Relaxed structures: Pnma SrHfO3(001) on Pnnm RuSb2(010)

2 cells of SrHfO3(001) on 5 of RuSb2(010), with [100] along [100]; the film is strained by +3.1% and −1.8% in the plane and −0.7% along its normal. The learned potential PET-MAD placed the film on the substrate, for up to three pairs of terminations. DFT then relaxed up to 6 Å on each side of the interface, with the rest of the substrate held and the rest of the film rigid, and the same atoms of each slab alone.

The interface (28 Hf, 84 O, 35 Ru, 70 Sb and 28 Sr atoms), relaxed in r2SCAN+rVV10:
245
Lattice="0 5.9599 0 -16.0062 0 0 0 0 56" pbc="T T F"
Sb -14.407 4.1 6.768
Sb -11.205 4.1 6.768
Sb -8.004 4.1 6.768
Sb -4.803 4.1 6.768
Sb -1.602 4.1 6.768
Ru -12.804 5.875 7.906
Ru -9.602 5.875 7.906
Ru -6.401 5.875 7.906
Ru -3.2 5.875 7.906
Ru 0.001 5.875 7.906
Sb -14.403 1.877 8.682
Sb -11.202 1.877 8.682
Sb -8 1.877 8.682
Sb -4.799 1.877 8.682
Sb -1.598 1.877 8.682
Sb -12.807 4.862 10.21
Sb -9.605 4.862 10.21
Sb -6.404 4.862 10.21
Sb -3.203 4.862 10.21
Sb -0.002 4.862 10.21
Ru -14.409 2.97 11.124
Ru -11.207 2.97 11.124
Ru -8.006 2.97 11.124
Ru -4.805 2.97 11.124
Ru -1.604 2.97 11.124
Sb -12.805 1.085 12.076
Sb -9.604 1.085 12.076
Sb -6.402 1.085 12.076
Sb -3.201 1.085 12.076
Sb 0 1.085 12.076
Sb -14.405 4.065 13.529
Sb -11.204 4.065 13.529
Sb -8.003 4.065 13.529
Sb -4.802 4.065 13.529
Sb -1.601 4.065 13.529
Ru -12.805 0 14.477
Ru -9.604 0 14.477
Ru -6.402 0 14.477
Ru -3.201 0 14.477
Ru 0 0 14.477
Sb -14.405 1.895 15.425
Sb -11.204 1.895 15.425
Sb -8.003 1.895 15.425
Sb -4.802 1.895 15.425
Sb -1.601 1.895 15.425
Sb -12.805 4.875 16.877
Sb -9.604 4.875 16.877
Sb -6.402 4.875 16.877
Sb -3.201 4.875 16.877
Sb 0 4.875 16.877
Ru -14.405 2.98 17.825
Ru -11.204 2.98 17.825
Ru -8.003 2.98 17.825
Ru -4.802 2.98 17.825
Ru -1.601 2.98 17.825
Sb -12.805 1.085 18.773
Sb -9.604 1.085 18.773
Sb -6.402 1.085 18.773
Sb -3.201 1.085 18.773
Sb 0 1.085 18.773
Sb -14.405 4.065 20.225
Sb -11.204 4.065 20.225
Sb -8.003 4.065 20.225
Sb -4.802 4.065 20.225
Sb -1.601 4.065 20.225
Ru -12.805 0 21.173
Ru -9.604 0 21.173
Ru -6.402 0 21.173
Ru -3.201 0 21.173
Ru 0 0 21.173
Sb -14.405 1.895 22.121
Sb -11.204 1.895 22.121
Sb -8.003 1.895 22.121
Sb -4.802 1.895 22.121
Sb -1.601 1.895 22.121
Sb -12.805 4.875 23.573
Sb -9.604 4.875 23.573
Sb -6.402 4.875 23.573
Sb -3.201 4.875 23.573
Sb 0 4.875 23.573
Ru -14.402 2.996 24.486
Ru -11.206 2.996 24.486
Ru -8.026 2.984 24.514
Ru -1.577 2.984 24.513
Ru -4.801 2.959 24.616
Sb -12.804 1.126 25.374
Sb -15.985 1.099 25.471
Sb -9.623 1.099 25.472
Sb -6.466 1.064 25.512
Sb -3.136 1.064 25.512
Sb -14.371 4.176 26.818
Sb -11.236 4.175 26.819
Sb -8.099 4.092 26.888
Sb -1.501 4.092 26.887
Sb -4.8 4.242 27.097
Ru -12.804 0.148 27.66
Ru -15.806 0.111 27.819
Ru -9.8 0.11 27.821
Ru -6.754 0.009 27.892
Ru -2.846 0.009 27.891
Sb -4.799 1.548 28.457
Sb -14.329 2.07 28.65
Sb -8.109 1.99 28.729
Sb -1.491 1.99 28.728
Sb -11.277 2.07 28.651
O -15.043 5.326 30.068
O -10.553 5.328 30.069
O -6.8 5.257 30.105
O -2.793 5.258 30.107
O -4.795 1.448 30.607
Sr -4.795 4.016 31.006
Sr -12.798 4.117 31.061
Sr -8.791 4.08 31.17
Sr -0.8 4.079 31.169
O -12.797 0.793 31.323
Hf -6.789 0.88 31.318
Hf -2.801 0.881 31.32
Hf -14.815 0.865 31.363
Hf -10.781 0.866 31.365
O -8.738 0.884 31.77
O -0.851 0.887 31.768
O -6.51 2.68 32.446
O -3.08 2.682 32.444
O -14.634 2.76 32.371
O -10.96 2.762 32.369
O -6.363 5.65 32.864
O -3.221 5.653 32.87
O -14.604 5.675 32.993
O -10.99 5.677 32.997
O -8.759 4.099 33.699
O -0.829 4.098 33.698
Sr -12.798 1.133 34.057
Sr -4.795 1.195 34.138
Hf -14.819 3.912 34.083
Hf -10.775 3.911 34.084
Hf -6.773 3.919 34.083
Hf -2.815 3.918 34.085
Sr -8.795 0.726 34.228
Sr -0.792 0.725 34.227
O -12.797 3.787 34.471
O -4.794 3.787 34.576
O -15.103 2.271 35.36
O -10.492 2.263 35.354
O -7.077 2.274 35.36
O -2.512 2.266 35.353
O -10.491 5.24 35.716
O -2.488 5.24 35.716
O -15.103 5.254 35.705
O -7.1 5.254 35.705
O -12.796 0.825 36.549
O -4.793 0.825 36.549
Sr -8.797 3.744 36.933
Sr -0.793 3.744 36.933
Hf -14.797 0.944 36.973
Hf -10.796 0.946 36.973
Hf -6.794 0.944 36.973
Hf -2.793 0.946 36.973
Sr -12.797 4.108 37.013
Sr -4.794 4.108 37.013
O -8.798 1.055 37.395
O -0.794 1.055 37.395
O -14.491 2.595 38.242
O -11.102 2.61 38.23
O -6.488 2.595 38.242
O -3.099 2.61 38.23
O -14.496 5.577 38.566
O -11.099 5.59 38.577
O -6.493 5.577 38.566
O -3.096 5.59 38.577
O -8.798 4.029 39.413
O -0.795 4.029 39.413
Sr -12.797 1.127 39.796
Sr -4.794 1.127 39.796
Hf -14.798 3.925 39.835
Hf -10.797 3.926 39.835
Hf -6.795 3.925 39.835
Hf -2.793 3.926 39.835
Sr -8.795 0.766 39.875
Sr -0.792 0.766 39.875
O -12.796 3.811 40.258
O -4.793 3.811 40.258
O -15.1 2.274 41.102
O -10.495 2.26 41.091
O -7.097 2.274 41.102
O -2.492 2.26 41.091
O -10.491 5.24 41.44
O -2.488 5.24 41.44
O -15.103 5.254 41.429
O -7.1 5.254 41.429
O -12.796 0.825 42.273
O -4.793 0.825 42.273
Hf -14.797 0.944 42.697
Hf -10.796 0.946 42.697
Hf -6.794 0.944 42.697
Hf -2.793 0.946 42.697
Sr -8.797 3.744 42.658
Sr -0.793 3.744 42.658
Sr -12.797 4.108 42.737
Sr -4.794 4.108 42.737
O -8.798 1.055 43.119
O -0.794 1.055 43.119
O -14.491 2.595 43.966
O -11.102 2.61 43.954
O -6.488 2.595 43.966
O -3.099 2.61 43.954
O -14.496 5.577 44.291
O -11.099 5.59 44.301
O -6.493 5.577 44.291
O -3.096 5.59 44.301
O -8.796 4.057 45.174
O -0.793 4.057 45.174
Sr -12.799 1.135 45.526
Sr -4.796 1.135 45.526
Sr -8.796 0.713 45.565
Sr -0.793 0.713 45.565
Hf -14.789 3.959 45.59
Hf -10.807 3.962 45.588
Hf -6.786 3.959 45.59
Hf -2.804 3.962 45.588
O -12.797 3.721 46.017
O -4.794 3.721 46.017
O -15.079 2.141 46.665
O -10.521 2.14 46.659
O -7.075 2.141 46.665
O -2.518 2.14 46.659
O -14.974 5.23 47.199
O -10.617 5.229 47.2
O -6.971 5.23 47.199
O -2.614 5.229 47.2
O -12.796 0.772 48.418
O -4.793 0.772 48.418
Hf -14.849 1.246 48.386
Hf -10.745 1.245 48.382
Hf -6.846 1.246 48.386
Hf -2.742 1.245 48.382
Sr -12.797 4.156 48.496
Sr -4.793 4.156 48.496
Sr -8.794 4.13 48.633
Sr -0.791 4.13 48.633
O -8.795 0.716 48.858
O -0.792 0.716 48.858
O -14.75 2.919 49.325
O -10.836 2.922 49.319
O -6.747 2.919 49.325
O -2.833 2.922 49.319

The strained slab of Pnma SrHfO3(001) alone (28 Hf, 84 O and 28 Sr atoms), relaxed in r2SCAN+rVV10:
140
Lattice="0 5.9599 0 -16.0062 0 0 0 0 32" pbc="T T F"
O -14.834 4.917 6.51
O -10.747 4.917 6.513
O -6.831 4.917 6.51
O -2.744 4.917 6.513
O -12.79 1.149 6.978
O -4.787 1.15 6.978
Sr -12.79 3.691 7.183
Sr -4.787 3.692 7.184
Sr -8.789 3.663 7.338
Sr -0.786 3.663 7.338
O -8.789 1.075 7.43
O -0.785 1.075 7.43
Hf -14.738 0.625 7.456
Hf -10.842 0.626 7.459
Hf -6.735 0.625 7.456
Hf -2.839 0.626 7.459
O -14.616 2.591 8.63
O -10.965 2.593 8.628
O -6.613 2.591 8.63
O -2.962 2.592 8.628
O -14.504 5.684 9.17
O -11.072 5.687 9.175
O -6.501 5.684 9.169
O -3.07 5.686 9.175
O -8.789 4.113 9.804
O -0.785 4.113 9.804
Hf -14.802 3.866 10.248
Hf -10.778 3.865 10.249
Hf -6.799 3.866 10.248
Hf -2.775 3.865 10.249
Sr -8.787 0.73 10.309
Sr -0.784 0.731 10.308
Sr -12.791 1.164 10.269
Sr -4.788 1.164 10.269
O -12.79 3.758 10.658
O -4.787 3.758 10.657
O -10.471 2.245 11.53
O -2.468 2.246 11.531
O -15.109 2.254 11.537
O -7.106 2.254 11.537
O -15.096 5.218 11.87
O -10.485 5.205 11.881
O -7.093 5.218 11.87
O -2.482 5.205 11.881
O -12.789 0.789 12.714
O -4.786 0.789 12.714
Hf -14.791 0.909 13.138
Hf -10.789 0.91 13.138
Hf -6.788 0.909 13.138
Hf -2.786 0.91 13.138
Sr -8.79 3.708 13.099
Sr -0.787 3.708 13.099
Sr -12.79 4.073 13.178
Sr -4.787 4.073 13.178
O -8.791 1.019 13.56
O -0.788 1.019 13.56
O -14.485 2.56 14.407
O -11.096 2.574 14.395
O -6.482 2.56 14.407
O -3.092 2.574 14.395
O -14.489 5.541 14.731
O -6.486 5.541 14.731
O -11.092 5.554 14.742
O -3.089 5.554 14.742
O -8.792 3.993 15.578
O -0.788 3.993 15.578
Sr -8.788 0.73 16.04
Sr -0.785 0.73 16.04
Sr -12.79 1.091 15.961
Sr -4.787 1.091 15.961
Hf -14.792 3.889 16
Hf -10.79 3.89 16
Hf -6.789 3.889 16
Hf -2.787 3.89 16
O -12.79 3.775 16.423
O -4.786 3.775 16.423
O -15.094 2.238 17.268
O -10.489 2.224 17.256
O -7.091 2.238 17.268
O -2.485 2.224 17.256
O -15.096 5.218 17.594
O -10.485 5.205 17.605
O -7.093 5.218 17.594
O -2.482 5.205 17.605
O -12.789 0.789 18.439
O -4.786 0.789 18.439
Sr -8.79 3.708 18.823
Sr -0.787 3.708 18.823
Hf -14.791 0.909 18.862
Hf -10.789 0.91 18.862
Hf -6.788 0.909 18.862
Hf -2.786 0.91 18.862
Sr -12.79 4.073 18.902
Sr -4.787 4.073 18.902
O -8.791 1.019 19.284
O -0.788 1.019 19.284
O -14.485 2.56 20.131
O -11.096 2.574 20.119
O -6.482 2.56 20.131
O -3.092 2.574 20.119
O -14.489 5.541 20.456
O -6.486 5.541 20.456
O -11.092 5.554 20.466
O -3.089 5.554 20.466
O -8.79 4.021 21.339
O -0.787 4.021 21.339
Sr -8.789 0.677 21.73
Sr -0.786 0.677 21.73
Sr -12.793 1.099 21.691
Sr -4.79 1.099 21.691
Hf -14.783 3.924 21.755
Hf -10.8 3.927 21.753
Hf -6.779 3.924 21.755
Hf -2.797 3.927 21.753
O -12.791 3.686 22.182
O -4.788 3.686 22.182
O -15.072 2.105 22.83
O -10.514 2.104 22.825
O -7.069 2.105 22.83
O -2.511 2.104 22.825
O -14.968 5.195 23.365
O -10.611 5.194 23.365
O -6.965 5.195 23.365
O -2.608 5.194 23.365
Hf -10.739 1.209 24.547
Hf -2.736 1.209 24.547
O -12.789 0.736 24.583
O -4.786 0.736 24.583
Hf -14.842 1.21 24.551
Hf -6.839 1.21 24.551
Sr -12.79 4.12 24.661
Sr -4.787 4.12 24.661
Sr -8.788 4.094 24.798
Sr -0.784 4.094 24.798
O -8.788 0.681 25.023
O -0.785 0.681 25.023
O -14.743 2.884 25.489
O -10.83 2.886 25.484
O -6.74 2.884 25.489
O -2.827 2.886 25.484

The interface (28 Hf, 84 O, 35 Ru, 70 Sb and 28 Sr atoms), relaxed in r2SCAN+rVV10:
245
Lattice="0 5.9599 0 -16.0062 0 0 0 0 56" pbc="T T F"
Sb -14.407 4.1 6.586
Sb -11.205 4.1 6.586
Sb -8.004 4.1 6.586
Sb -4.803 4.1 6.586
Sb -1.602 4.1 6.586
Ru -12.804 5.875 7.724
Ru -9.602 5.875 7.724
Ru -6.401 5.875 7.724
Ru -3.2 5.875 7.724
Ru 0.001 5.875 7.724
Sb -14.403 1.877 8.5
Sb -11.202 1.877 8.5
Sb -8 1.877 8.5
Sb -4.799 1.877 8.5
Sb -1.598 1.877 8.5
Sb -12.807 4.862 10.028
Sb -9.605 4.862 10.028
Sb -6.404 4.862 10.028
Sb -3.203 4.862 10.028
Sb -0.002 4.862 10.028
Ru -14.409 2.97 10.942
Ru -11.207 2.97 10.942
Ru -8.006 2.97 10.942
Ru -4.805 2.97 10.942
Ru -1.604 2.97 10.942
Sb -12.805 1.085 11.894
Sb -9.604 1.085 11.894
Sb -6.402 1.085 11.894
Sb -3.201 1.085 11.894
Sb 0 1.085 11.894
Sb -14.405 4.065 13.347
Sb -11.204 4.065 13.347
Sb -8.003 4.065 13.347
Sb -4.802 4.065 13.347
Sb -1.601 4.065 13.347
Ru -12.805 0 14.295
Ru -9.604 0 14.295
Ru -6.402 0 14.295
Ru -3.201 0 14.295
Ru 0 0 14.295
Sb -14.405 1.895 15.243
Sb -11.204 1.895 15.243
Sb -8.003 1.895 15.243
Sb -4.802 1.895 15.243
Sb -1.601 1.895 15.243
Sb -12.805 4.875 16.695
Sb -9.604 4.875 16.695
Sb -6.402 4.875 16.695
Sb -3.201 4.875 16.695
Sb 0 4.875 16.695
Ru -14.405 2.98 17.643
Ru -11.204 2.98 17.643
Ru -8.003 2.98 17.643
Ru -4.802 2.98 17.643
Ru -1.601 2.98 17.643
Sb -12.805 1.085 18.591
Sb -9.604 1.085 18.591
Sb -6.402 1.085 18.591
Sb -3.201 1.085 18.591
Sb 0 1.085 18.591
Sb -14.405 4.065 20.043
Sb -11.204 4.065 20.043
Sb -8.003 4.065 20.043
Sb -4.802 4.065 20.043
Sb -1.601 4.065 20.043
Ru -12.805 0 20.991
Ru -9.604 0 20.991
Ru -6.402 0 20.991
Ru -3.201 0 20.991
Ru 0 0 20.991
Sb -14.405 1.895 21.939
Sb -11.204 1.895 21.939
Sb -8.003 1.895 21.939
Sb -4.802 1.895 21.939
Sb -1.601 1.895 21.939
Sb -12.805 4.875 23.391
Sb -9.604 4.875 23.391
Sb -6.402 4.875 23.391
Sb -3.201 4.875 23.391
Sb 0 4.875 23.391
Ru -11.207 3.001 24.344
Ru -8.004 2.99 24.347
Ru -4.806 2.986 24.337
Ru -1.635 2.975 24.334
Ru -14.384 3.002 24.407
Sb -9.604 1.112 25.228
Sb -6.378 1.097 25.228
Sb -0.025 1.103 25.242
Sb -3.22 1.077 25.302
Sb -12.766 1.1 25.356
Sb -7.985 4.242 26.641
Sb -4.841 4.09 26.715
Sb -1.71 4.057 26.701
Sb -11.182 4.184 26.663
Sb -14.412 4.301 26.871
Ru -0.377 0.077 27.547
Ru -9.529 0.142 27.579
Ru -6.395 0.078 27.583
Ru -3.328 0.01 27.663
Ru -12.446 0.099 27.813
Sb -14.518 1.717 28.238
Sb -7.904 1.968 28.286
Sb -4.821 1.911 28.6
Sb -1.78 1.942 28.572
Sb -11.069 2.131 28.582
O -11.843 5.106 29.848
O -3.421 5.017 29.896
O -15.176 2.439 30.14
O -7.536 2.589 30.207
O -9.349 0.393 30.969
Hf -3.353 0.65 31.035
Hf -11.392 0.573 31.113
Sr -1.427 3.893 31.138
Sr -5.356 3.966 31.128
Sr -13.307 3.687 31.159
Sr -9.473 3.823 31.151
O -1.307 0.436 31.251
Hf -7.422 0.836 31.333
Hf -15.365 0.853 31.395
O -5.411 0.618 31.521
O -13.331 0.937 31.619
O -15.314 4.871 32.272
O -7.518 4.923 32.35
O -3.09 2.308 32.503
O -10.999 2.242 32.588
O -11.214 5.176 32.602
O -3.292 5.276 32.637
O -7.66 1.928 32.93
O -15.65 1.94 32.971
O -5.367 3.52 33.622
O -13.336 3.491 33.676
Sr -9.461 0.569 34.004
Sr -1.532 0.656 33.969
Sr -5.318 0.888 34.04
Hf -15.32 3.747 34.049
Hf -11.355 3.69 34.039
Hf -3.382 3.743 34.003
Sr -13.322 0.91 34.11
Hf -7.339 3.726 34.059
O -1.344 3.881 34.345
O -9.345 3.863 34.442
O -15.025 5.367 35.29
O -11.652 5.355 35.346
O -7.028 5.371 35.284
O -3.667 5.345 35.359
O -15.035 2.399 35.644
O -11.643 2.385 35.633
O -7.032 2.399 35.644
O -3.64 2.385 35.633
O -9.336 0.855 36.477
O -1.333 0.855 36.477
Hf -15.339 0.733 36.901
Hf -11.338 0.735 36.901
Hf -7.336 0.733 36.901
Hf -3.335 0.735 36.901
Sr -9.337 3.531 36.941
Sr -1.334 3.531 36.941
Sr -13.34 3.895 36.862
Sr -5.337 3.895 36.862
O -13.341 0.624 37.323
O -5.338 0.624 37.323
O -15.646 5.029 38.158
O -11.032 5.043 38.17
O -7.643 5.029 38.158
O -3.029 5.043 38.17
O -15.642 2.049 38.505
O -7.639 2.049 38.505
O -11.036 2.062 38.494
O -3.033 2.062 38.494
O -13.342 3.61 39.341
O -5.339 3.61 39.341
Sr -9.338 0.552 39.724
Sr -1.335 0.552 39.724
Sr -13.338 0.913 39.803
Sr -5.335 0.913 39.803
Hf -15.34 3.713 39.763
Hf -11.339 3.714 39.764
Hf -7.337 3.713 39.763
Hf -3.336 3.714 39.764
O -9.337 3.828 40.187
O -1.333 3.828 40.187
O -15.039 5.379 41.019
O -11.641 5.365 41.031
O -7.036 5.379 41.019
O -3.638 5.365 41.031
O -15.035 2.399 41.368
O -11.643 2.385 41.357
O -7.032 2.399 41.368
O -3.64 2.385 41.357
O -9.336 0.855 42.202
O -1.333 0.855 42.202
Hf -15.339 0.733 42.626
Hf -11.338 0.735 42.625
Hf -7.336 0.733 42.626
Hf -3.335 0.735 42.625
Sr -13.34 3.895 42.586
Sr -5.337 3.895 42.586
Sr -9.337 3.531 42.665
Sr -1.334 3.531 42.665
O -13.341 0.624 43.047
O -5.338 0.624 43.047
O -15.646 5.029 43.882
O -11.032 5.043 43.894
O -7.643 5.029 43.882
O -3.029 5.043 43.894
O -15.642 2.049 44.229
O -7.639 2.049 44.229
O -11.036 2.062 44.219
O -3.033 2.062 44.219
O -13.346 3.679 45.06
O -5.343 3.679 45.06
Sr -9.353 0.576 45.497
Sr -1.35 0.576 45.497
Sr -13.309 0.859 45.498
Sr -5.306 0.859 45.498
Hf -15.34 3.663 45.506
Hf -7.337 3.663 45.506
Hf -11.341 3.755 45.497
Hf -3.338 3.755 45.497
O -9.336 3.784 45.913
O -1.333 3.784 45.913
O -15.126 5.493 46.593
O -7.123 5.493 46.593
O -11.719 2.205 46.832
O -3.716 2.205 46.832
O -11.541 5.223 46.956
O -3.538 5.223 46.956
O -15.067 2.46 47.197
O -7.064 2.46 47.197
O -9.33 0.875 48.215
O -1.327 0.875 48.215
Hf -15.294 0.479 48.3
Hf -7.29 0.479 48.3
Hf -11.395 1.092 48.386
Hf -3.392 1.092 48.386
Sr -9.279 3.614 48.412
Sr -1.276 3.614 48.412
Sr -13.288 3.841 48.493
Sr -5.285 3.841 48.493
O -13.315 0.607 48.77
O -5.312 0.607 48.77
O -15.444 4.797 49.303
O -7.441 4.797 49.303
O -11.299 2.711 49.441
O -3.296 2.711 49.441

The strained slab of Pnma SrHfO3(001) alone (28 Hf, 84 O and 28 Sr atoms), relaxed in r2SCAN+rVV10:
140
Lattice="0 5.9599 0 -16.0062 0 0 0 0 33.6" pbc="T T F"
O -11.378 4.712 7.142
O -3.374 4.715 7.146
O -15.231 2.59 7.225
O -7.228 2.589 7.229
O -9.374 0.858 7.796
O -1.371 0.863 7.799
Sr -9.392 3.559 8.054
Sr -1.388 3.56 8.054
Sr -13.394 3.772 8.149
Sr -5.39 3.773 8.15
Hf -11.293 0.373 8.184
Hf -3.29 0.375 8.188
Hf -15.388 0.961 8.237
Hf -7.387 0.96 8.241
O -13.354 0.576 8.338
O -5.352 0.574 8.345
O -15.628 4.944 9.336
O -7.627 4.943 9.339
O -11.169 2.224 9.566
O -3.171 2.228 9.563
O -10.994 5.255 9.767
O -2.984 5.261 9.773
O -15.543 1.923 9.932
O -7.548 1.921 9.936
O -13.356 3.648 10.648
O -5.354 3.648 10.647
Hf -15.355 3.749 11.038
Hf -7.352 3.746 11.039
Sr -9.353 0.624 11.055
Sr -1.352 0.654 11.054
Sr -13.331 0.867 11.057
Sr -5.328 0.867 11.059
Hf -11.352 3.669 11.063
Hf -3.35 3.673 11.063
O -9.347 3.696 11.471
O -1.344 3.667 11.466
O -15.09 5.38 12.278
O -7.083 5.38 12.279
O -11.674 5.314 12.39
O -3.67 5.312 12.391
O -15.047 2.379 12.664
O -11.656 2.365 12.653
O -7.044 2.379 12.664
O -3.653 2.365 12.653
O -9.349 0.835 13.497
O -1.345 0.835 13.497
Hf -15.352 0.714 13.921
Hf -11.35 0.715 13.92
Hf -7.349 0.714 13.921
Hf -3.347 0.715 13.92
Sr -13.353 3.875 13.881
Sr -5.35 3.875 13.881
Sr -9.35 3.511 13.961
Sr -1.347 3.511 13.961
O -13.354 0.604 14.343
O -5.351 0.604 14.343
O -15.658 5.01 15.178
O -11.044 5.024 15.19
O -7.655 5.01 15.178
O -3.041 5.024 15.19
O -15.655 2.029 15.525
O -11.049 2.042 15.514
O -7.652 2.029 15.525
O -3.046 2.042 15.514
O -13.354 3.59 16.36
O -5.351 3.59 16.36
Sr -9.35 0.533 16.744
Sr -1.347 0.533 16.744
Sr -13.351 0.893 16.823
Sr -5.348 0.893 16.823
Hf -15.353 3.693 16.783
Hf -11.351 3.694 16.783
Hf -7.35 3.693 16.783
Hf -3.348 3.694 16.783
O -9.349 3.809 17.206
O -1.346 3.809 17.206
O -15.051 5.359 18.039
O -7.048 5.359 18.039
O -11.653 5.345 18.05
O -3.65 5.345 18.05
O -15.047 2.379 18.388
O -11.656 2.365 18.377
O -7.044 2.379 18.388
O -3.653 2.365 18.377
O -9.349 0.835 19.221
O -1.345 0.835 19.221
Hf -15.352 0.714 19.645
Hf -11.35 0.715 19.645
Hf -7.349 0.714 19.645
Hf -3.347 0.715 19.645
Sr -13.353 3.875 19.606
Sr -5.35 3.875 19.606
Sr -9.35 3.511 19.685
Sr -1.347 3.511 19.685
O -13.354 0.604 20.067
O -5.351 0.604 20.067
O -15.658 5.01 20.902
O -11.044 5.024 20.914
O -7.655 5.01 20.902
O -3.041 5.024 20.914
O -15.655 2.029 21.249
O -11.049 2.042 21.238
O -7.652 2.029 21.249
O -3.046 2.042 21.238
O -13.359 3.659 22.08
O -5.356 3.659 22.08
Sr -9.366 0.556 22.517
Sr -1.363 0.556 22.517
Sr -13.321 0.839 22.518
Sr -5.318 0.839 22.518
Hf -15.352 3.643 22.526
Hf -7.349 3.643 22.526
Hf -11.354 3.735 22.516
Hf -3.35 3.735 22.516
O -9.348 3.764 22.933
O -1.345 3.764 22.933
O -15.138 5.473 23.613
O -7.135 5.473 23.613
O -11.731 2.185 23.852
O -3.728 2.185 23.852
O -11.553 5.203 23.976
O -3.55 5.203 23.976
O -15.08 2.44 24.217
O -7.077 2.44 24.217
O -9.342 0.855 25.235
O -1.339 0.855 25.235
Hf -15.306 0.46 25.32
Hf -7.303 0.46 25.32
Hf -11.407 1.073 25.406
Hf -3.404 1.073 25.406
Sr -9.292 3.594 25.432
Sr -1.288 3.594 25.432
Sr -13.301 3.822 25.512
Sr -5.298 3.822 25.512
O -13.327 0.587 25.79
O -5.324 0.587 25.79
O -15.457 4.777 26.323
O -7.454 4.777 26.323
O -11.311 2.691 26.461
O -3.308 2.691 26.461
